Relaxed crystal structures

W11Mo5 (Pm), relaxed in r2SCAN:
{"group": "Pm", "cell": {"a": 6.326, "b": 6.327, "c": 6.329, "beta": 90.01}, "sites": [["W", "1a", 0.0002, 0, 0.0001], ["W", "1a", 0.0001, 0, 0.4994], ["W", "1a", 0.4994, 0, 0.4993], ["W", "1b", 0.0001, 0.5, 0], ["W", "1b", 0.4994, 0.5, 0.0001], ["W", "2c", 0.25, 0.2502, 0.7495], ["W", "2c", 0.7496, 0.2502, 0.2499], ["W", "2c", 0.7496, 0.2502, 0.7495], ["Mo", "1a", 0.4996, 0, 0.9999], ["Mo", "1b", 0.0001, 0.5, 0.4993], ["Mo", "1b", 0.4996, 0.5, 0.4995], ["Mo", "2c", 0.2499, 0.2501, 0.2498]]}

W44Mo20O (Cm), no spin, relaxed in r2SCAN:
{"group": "Im", "cell": {"a": 12.647, "b": 12.761, "c": 12.657, "beta": 89.95}, "sites": [["O", "2a", 0.1235, 0, 0.1027], ["W", "2a", -0.0014, 0, -0.002], ["W", "2a", 0.2507, 0, -0.0015], ["W", "2a", 0.4996, 0, 0.0008], ["W", "2a", 0.7502, 0, 0.0007], ["W", "2a", 0.001, 0, 0.5004], ["W", "2a", 0.249, 0, 0.5006], ["W", "2a", 0.4995, 0, 0.4996], ["W", "2a", 0.7505, 0, 0.4994], ["Mo", "2a", 0.9984, 0, 0.2518], ["Mo", "2a", 0.2519, 0, 0.2524], ["Mo", "2a", 0.5004, 0, 0.2491], ["Mo", "2a", 0.7497, 0, 0.2491], ["Mo", "2a", 0.0006, 0, 0.75], ["Mo", "2a", 0.2493, 0, 0.7502], ["Mo", "2a", 0.4995, 0, 0.7505], ["Mo", "2a", 0.7504, 0, 0.7505], ["Mo", "4b", 0.1257, 0.15, 0.1272], ["Mo", "4b", 0.625, 0.1247, 0.1249], ["Mo", "4b", 0.125, 0.1249, 0.6249], ["Mo", "4b", 0.625, 0.1193, 0.6257], ["W", "4b", 0.3754, 0.1259, 0.1254], ["W", "4b", 0.8745, 0.1261, 0.1253], ["W", "4b", 0.3743, 0.124, 0.625], ["W", "4b", 0.8754, 0.124, 0.6248], ["W", "4b", 0.1251, 0.1257, 0.375], ["W", "4b", 0.3741, 0.124, 0.3739], ["W", "4b", 0.6251, 0.1239, 0.3744], ["W", "4b", 0.8759, 0.124, 0.3737], ["W", "4b", 0.125, 0.127, 0.8728], ["W", "4b", 0.3742, 0.1249, 0.8755], ["W", "4b", 0.6249, 0.1239, 0.8758], ["W", "4b", 0.8754, 0.1249, 0.8753], ["W", "4b", -0.0006, 0.2522, -0.0004], ["W", "4b", -0.0008, 0.2531, 0.2512], ["W", "4b", 0.0002, 0.25, 0.5004], ["W", "4b", 0.0002, 0.2502, 0.7496], ["Mo", "4b", 0.2505, 0.2521, -0.0002], ["W", "4b", 0.251, 0.2533, 0.2514], ["Mo", "4b", 0.2497, 0.25, 0.5004], ["W", "4b", 0.2497, 0.2503, 0.7497]]}

W11Mo5 (Pm), relaxed in BEEF-vdW:
{"group": "Pm", "cell": {"a": 6.358, "b": 6.358, "c": 6.359, "beta": 90}, "sites": [["W", "1a", 0.0002, 0, 0.0001], ["W", "1a", 0.0001, 0, 0.4994], ["W", "1a", 0.4994, 0, 0.4993], ["W", "1b", 0.0001, 0.5, 0], ["W", "1b", 0.4994, 0.5, 0.0001], ["W", "2c", 0.2499, 0.2502, 0.7495], ["W", "2c", 0.7496, 0.2502, 0.2498], ["W", "2c", 0.7496, 0.2502, 0.7494], ["Mo", "1a", 0.4996, 0, 0.9999], ["Mo", "1b", 0.0001, 0.5, 0.4993], ["Mo", "1b", 0.4996, 0.5, 0.4995], ["Mo", "2c", 0.2499, 0.2501, 0.2498]]}

LiW11Mo4 (Pm), no spin, relaxed in r2SCAN:
{"group": "Pm", "cell": {"a": 6.298, "b": 6.304, "c": 6.305, "beta": 89.99}, "sites": [["W", "1a", -0.0003, 0, 0.0002], ["W", "1a", 0.0003, 0, 0.4995], ["W", "1a", 0.4995, 0, 0.5], ["W", "1b", 0.0002, 0.5, 0.0001], ["W", "1b", 0.4995, 0.5, 0.0002], ["W", "2c", 0.2492, 0.2507, 0.7494], ["W", "2c", 0.7499, 0.2507, 0.251], ["W", "2c", 0.7496, 0.2507, 0.7497], ["Li", "1a", 0.499, 0, 1.0008], ["Mo", "1b", 0.0005, 0.5, 0.4992], ["Mo", "1b", 0.4997, 0.5, 0.4996], ["Mo", "2c", 0.2493, 0.2506, 0.2507]]}

HeW44Mo20 (Cm), no spin, relaxed in r2SCAN:
{"group": "Im", "cell": {"a": 12.673, "b": 12.675, "c": 12.679, "beta": 90}, "sites": [["He", "2a", 0.1251, 0, 0.1871], ["W", "2a", -0.0009, 0, -0.0011], ["W", "2a", 0.2508, 0, -0.0012], ["W", "2a", 0.5005, 0, 0.0001], ["W", "2a", 0.7495, 0, 0.0002], ["W", "2a", 0.0002, 0, 0.5017], ["W", "2a", 0.2498, 0, 0.5016], ["W", "2a", 0.5004, 0, 0.5003], ["W", "2a", 0.7496, 0, 0.5003], ["Mo", "2a", 0.9906, 0, 0.2559], ["Mo", "2a", 0.2597, 0, 0.2558], ["Mo", "2a", 0.5013, 0, 0.2495], ["Mo", "2a", 0.7489, 0, 0.2496], ["Mo", "2a", 0.0002, 0, 0.7501], ["Mo", "2a", 0.2499, 0, 0.7501], ["Mo", "2a", 0.5002, 0, 0.75], ["Mo", "2a", 0.7499, 0, 0.75], ["Mo", "4b", 0.1251, 0.1351, 0.1188], ["Mo", "4b", 0.6251, 0.1249, 0.1249], ["Mo", "4b", 0.125, 0.1249, 0.6247], ["Mo", "4b", 0.625, 0.1238, 0.6253], ["W", "4b", 0.3754, 0.1253, 0.1246], ["W", "4b", 0.8746, 0.1253, 0.1245], ["W", "4b", 0.375, 0.1247, 0.6253], ["W", "4b", 0.8749, 0.1248, 0.6252], ["W", "4b", 0.125, 0.1259, 0.3761], ["W", "4b", 0.3756, 0.1252, 0.3756], ["W", "4b", 0.6251, 0.1247, 0.3746], ["W", "4b", 0.8742, 0.1252, 0.3755], ["W", "4b", 0.1251, 0.1249, 0.8732], ["W", "4b", 0.375, 0.1251, 0.8748], ["W", "4b", 0.6251, 0.1246, 0.8749], ["W", "4b", 0.8749, 0.1251, 0.8747], ["W", "4b", 0, 0.2508, -0.0006], ["W", "4b", -0.0002, 0.2503, 0.2503], ["W", "4b", 0.0001, 0.2501, 0.5003], ["W", "4b", 0.0003, 0.2501, 0.7496], ["Mo", "4b", 0.2502, 0.2507, -0.0006], ["W", "4b", 0.2502, 0.2504, 0.2503], ["Mo", "4b", 0.2502, 0.2501, 0.5002], ["W", "4b", 0.2497, 0.2501, 0.7496]]}
